Relaxed structures: Pm-3m CsBr(110) on P-3m1 PtS2(0001)

5 cells of CsBr(110) on 12 of PtS2(0001), with [1-12] along [11-20]; the film is strained by +2.0% and −0.1% in the plane and −0.5% along its normal. The learned potential PET-MAD placed the film on the substrate, for up to three pairs of terminations. DFT then relaxed up to 6 Å on each side of the interface, with the rest of the substrate held and the rest of the film rigid, and the same atoms of each slab alone.

The interface (30 Br, 30 Cs, 60 Pt and 120 S atoms), relaxed in r2SCAN+rVV10:
240
Lattice="-10.6684 0 0 3.5561 -12.3188 0 0 0 56" pbc="T T F"
S -5.338 -11.299 7.378
S -1.782 -11.299 7.378
S 1.774 -11.299 7.378
S -7.116 -8.219 7.378
S -3.56 -8.219 7.378
S -0.004 -8.219 7.378
S -8.894 -5.139 7.378
S -5.338 -5.139 7.378
S -1.782 -5.139 7.378
S -7.116 -2.06 7.378
S -3.56 -2.06 7.378
S -0.004 -2.06 7.378
Pt -5.338 -9.247 8.614
Pt -1.782 -9.247 8.614
Pt 1.774 -9.247 8.614
Pt -7.116 -6.167 8.614
Pt -3.56 -6.167 8.614
Pt -0.004 -6.167 8.614
Pt -8.894 -3.087 8.614
Pt -5.338 -3.087 8.614
Pt -1.782 -3.087 8.614
Pt -7.116 -0.008 8.614
Pt -3.56 -0.008 8.614
Pt -0.004 -0.008 8.614
S -7.116 -10.27 9.828
S -3.56 -10.27 9.828
S -0.004 -10.27 9.828
S -5.338 -7.191 9.828
S -1.782 -7.191 9.828
S 1.774 -7.191 9.828
S -7.116 -4.111 9.828
S -3.56 -4.111 9.828
S -0.004 -4.111 9.828
S -8.895 -1.031 9.828
S -5.338 -1.031 9.828
S -1.782 -1.031 9.828
S -5.334 -11.292 12.461
S -1.778 -11.292 12.461
S 1.778 -11.292 12.461
S -7.112 -8.212 12.461
S -3.556 -8.212 12.461
S 0 -8.212 12.461
S -8.89 -5.133 12.461
S -5.334 -5.133 12.461
S -1.778 -5.133 12.461
S -7.112 -2.053 12.461
S -3.556 -2.053 12.461
S 0 -2.053 12.461
Pt -5.334 -9.239 13.686
Pt -1.778 -9.239 13.686
Pt 1.778 -9.239 13.686
Pt -7.112 -6.159 13.686
Pt -3.556 -6.159 13.686
Pt 0 -6.159 13.686
Pt -8.89 -3.08 13.686
Pt -5.334 -3.08 13.686
Pt -1.778 -3.08 13.686
Pt -7.112 0 13.686
Pt -3.556 0 13.686
Pt 0 0 13.686
S -7.112 -10.266 14.911
S -3.556 -10.266 14.911
S 0 -10.266 14.911
S -5.334 -7.186 14.911
S -1.778 -7.186 14.911
S 1.778 -7.186 14.911
S -7.112 -4.106 14.911
S -3.556 -4.106 14.911
S 0 -4.106 14.911
S -8.89 -1.027 14.911
S -5.334 -1.027 14.911
S -1.778 -1.027 14.911
S -5.334 -11.292 17.555
S -1.778 -11.292 17.555
S 1.778 -11.292 17.555
S -7.112 -8.212 17.555
S -3.556 -8.212 17.555
S 0 -8.212 17.555
S -8.89 -5.133 17.555
S -5.334 -5.133 17.555
S -1.778 -5.133 17.555
S -7.112 -2.053 17.555
S -3.556 -2.053 17.555
S 0 -2.053 17.555
Pt -5.334 -9.239 18.78
Pt -1.778 -9.239 18.78
Pt 1.778 -9.239 18.78
Pt -7.112 -6.159 18.78
Pt -3.556 -6.159 18.78
Pt 0 -6.159 18.78
Pt -8.89 -3.08 18.78
Pt -5.334 -3.08 18.78
Pt -1.778 -3.08 18.78
Pt -7.112 0 18.78
Pt -3.556 0 18.78
Pt 0 0 18.78
S -7.112 -10.266 20.005
S -3.556 -10.266 20.005
S 0 -10.266 20.005
S -5.334 -7.186 20.005
S -1.778 -7.186 20.005
S 1.778 -7.186 20.005
S -7.112 -4.106 20.005
S -3.556 -4.106 20.005
S 0 -4.106 20.005
S -8.89 -1.027 20.005
S -5.334 -1.027 20.005
S -1.778 -1.027 20.005
S -5.334 -11.292 22.648
S -1.778 -11.292 22.648
S 1.778 -11.292 22.648
S -7.112 -8.212 22.648
S -3.556 -8.212 22.648
S 0 -8.212 22.648
S -8.89 -5.133 22.648
S -5.334 -5.133 22.648
S -1.778 -5.133 22.648
S -7.112 -2.053 22.648
S -3.556 -2.053 22.648
S 0 -2.053 22.648
Pt -5.334 -9.239 23.873
Pt -1.778 -9.239 23.873
Pt 1.778 -9.239 23.873
Pt -7.112 -6.159 23.873
Pt -3.556 -6.159 23.873
Pt 0 -6.159 23.873
Pt -8.89 -3.08 23.873
Pt -5.334 -3.08 23.873
Pt -1.778 -3.08 23.873
Pt -7.112 0 23.873
Pt -3.556 0 23.873
Pt 0 0 23.873
S -7.112 -10.266 25.098
S -3.556 -10.266 25.098
S 0 -10.266 25.098
S -5.334 -7.186 25.098
S -1.778 -7.186 25.098
S 1.778 -7.186 25.098
S -7.112 -4.106 25.098
S -3.556 -4.106 25.098
S 0 -4.106 25.098
S -8.89 -1.027 25.098
S -5.334 -1.027 25.098
S -1.778 -1.027 25.098
S -5.348 -11.279 27.771
S -1.774 -11.309 27.753
S 1.788 -11.283 27.778
S -7.11 -8.222 27.781
S -3.565 -8.201 27.766
S 0.005 -8.214 27.768
S -8.898 -5.124 27.771
S -5.33 -5.14 27.766
S -1.773 -5.138 27.773
S -7.117 -2.06 27.764
S 0.002 -2.058 27.777
S -3.554 -2.045 27.761
Pt -7.111 -12.314 28.995
Pt -5.338 -9.237 29.002
Pt -1.777 -9.242 28.963
Pt 1.781 -9.241 29.001
Pt -7.107 -6.156 28.979
Pt -3.556 -6.162 28.993
Pt -0.005 -6.16 28.992
Pt -8.894 -3.085 28.999
Pt -5.334 -3.079 28.975
Pt -1.775 -3.078 28.984
Pt -7.112 -0.003 28.969
Pt -3.558 -0.001 28.984
S -7.104 -10.265 30.248
S -3.552 -10.274 30.214
S -0.014 -10.262 30.221
S -5.336 -7.174 30.231
S -1.777 -7.209 30.22
S 1.781 -7.179 30.21
S -7.103 -4.107 30.222
S -3.558 -4.098 30.225
S -0.009 -4.106 30.238
S -8.886 -1.03 30.215
S -5.337 -1.024 30.205
S -1.779 -1.028 30.222
Br 1.734 -11.111 33.477
Cs -1.816 -9.848 33.539
Br -5.382 -8.653 33.549
Cs -5.384 -4.948 33.523
Br -8.925 -3.707 33.529
Cs -5.38 -12.292 33.622
Br -1.818 -6.134 33.576
Cs -1.81 -2.509 33.554
Br -5.383 -1.255 33.644
Cs 1.736 -7.415 33.709
Br -3.595 -11.085 36.54
Cs -7.155 -9.879 36.532
Br -0.057 -8.647 36.547
Cs -3.604 -7.398 36.523
Br -7.142 -6.169 36.548
Cs -0.048 -4.922 36.536
Br -3.601 -3.715 36.529
Cs -7.158 -2.483 36.535
Br -0.05 -1.242 36.528
Cs -3.592 -0.016 36.522
Br 1.733 -11.1 39.528
Cs -1.823 -9.868 39.528
Br -5.379 -8.636 39.528
Cs 1.733 -7.404 39.528
Br -1.823 -6.172 39.528
Cs -5.379 -4.94 39.528
Br -8.935 -3.708 39.528
Cs -1.823 -2.476 39.528
Br -5.379 -1.245 39.528
Cs -8.935 -0.013 39.528
Br -3.601 -11.1 42.533
Cs -7.157 -9.868 42.533
Br -0.045 -8.636 42.533
Cs -3.601 -7.404 42.533
Br -7.157 -6.172 42.533
Cs -0.045 -4.94 42.533
Br -3.601 -3.708 42.533
Cs -7.157 -2.476 42.533
Br -0.045 -1.245 42.533
Cs -3.601 -0.013 42.533
Cs -1.811 -9.859 45.548
Cs 1.745 -7.395 45.548
Cs -5.367 -4.932 45.548
Cs -1.811 -2.468 45.548
Cs -8.923 -0.004 45.548
Br 1.724 -11.104 45.552
Br -5.388 -8.64 45.552
Br -1.832 -6.176 45.552
Br -8.944 -3.712 45.552
Br -5.388 -1.249 45.552
Cs -7.157 -9.867 48.542
Cs -3.601 -7.404 48.542
Cs -0.044 -4.94 48.542
Cs -7.157 -2.476 48.542
Cs -3.601 -0.012 48.542
Br -3.6 -11.102 48.556
Br -0.044 -8.639 48.556
Br -7.156 -6.175 48.556
Br -3.6 -3.711 48.556
Br -0.044 -1.247 48.556

The strained slab of Pm-3m CsBr(110) alone (30 Br and 30 Cs atoms), relaxed in r2SCAN+rVV10:
60
Lattice="-10.6684 0 0 3.5561 -12.3188 0 0 0 28.8" pbc="T T F"
Br 1.732 -11.094 6.866
Cs -1.81 -9.86 6.876
Br -5.385 -8.63 6.859
Cs 1.729 -7.397 6.878
Br -1.832 -6.163 6.86
Cs -5.375 -4.926 6.88
Br -8.936 -3.704 6.861
Cs -1.816 -2.464 6.874
Br -5.38 -1.234 6.86
Cs -8.932 -0.001 6.879
Br -3.605 -11.094 9.869
Cs -7.156 -9.863 9.879
Br -0.052 -8.639 9.871
Cs -3.612 -7.402 9.883
Br -7.173 -6.169 9.87
Cs -0.061 -4.934 9.883
Br -3.606 -3.706 9.869
Cs -7.168 -2.471 9.876
Br -0.047 -1.242 9.872
Cs -3.61 -0.012 9.889
Br 1.726 -11.101 12.912
Cs -1.831 -9.869 12.912
Br -5.387 -8.637 12.912
Cs 1.726 -7.405 12.912
Br -1.831 -6.174 12.912
Cs -5.387 -4.942 12.912
Br -8.943 -3.71 12.912
Cs -1.831 -2.478 12.912
Br -5.387 -1.246 12.912
Cs -8.943 -0.014 12.912
Br -3.609 -11.101 15.917
Cs -7.165 -9.869 15.917
Br -0.053 -8.637 15.917
Cs -3.609 -7.405 15.917
Br -7.165 -6.174 15.917
Cs -0.052 -4.942 15.917
Br -3.609 -3.71 15.917
Cs -7.165 -2.478 15.917
Br -0.052 -1.246 15.917
Cs -3.609 -0.014 15.917
Br 1.716 -11.105 18.937
Cs -1.819 -9.861 18.933
Br -5.396 -8.641 18.937
Cs 1.737 -7.397 18.933
Br -1.84 -6.178 18.937
Cs -5.375 -4.933 18.933
Br -8.952 -3.714 18.937
Cs -1.819 -2.469 18.933
Br -5.396 -1.25 18.937
Cs -8.931 -0.006 18.933
Br -3.608 -11.104 21.941
Cs -7.165 -9.869 21.927
Br -0.052 -8.64 21.941
Cs -3.608 -7.405 21.927
Br -7.164 -6.176 21.941
Cs -0.052 -4.941 21.927
Br -3.608 -3.712 21.941
Cs -7.165 -2.478 21.927
Br -0.052 -1.249 21.941
Cs -3.608 -0.014 21.927
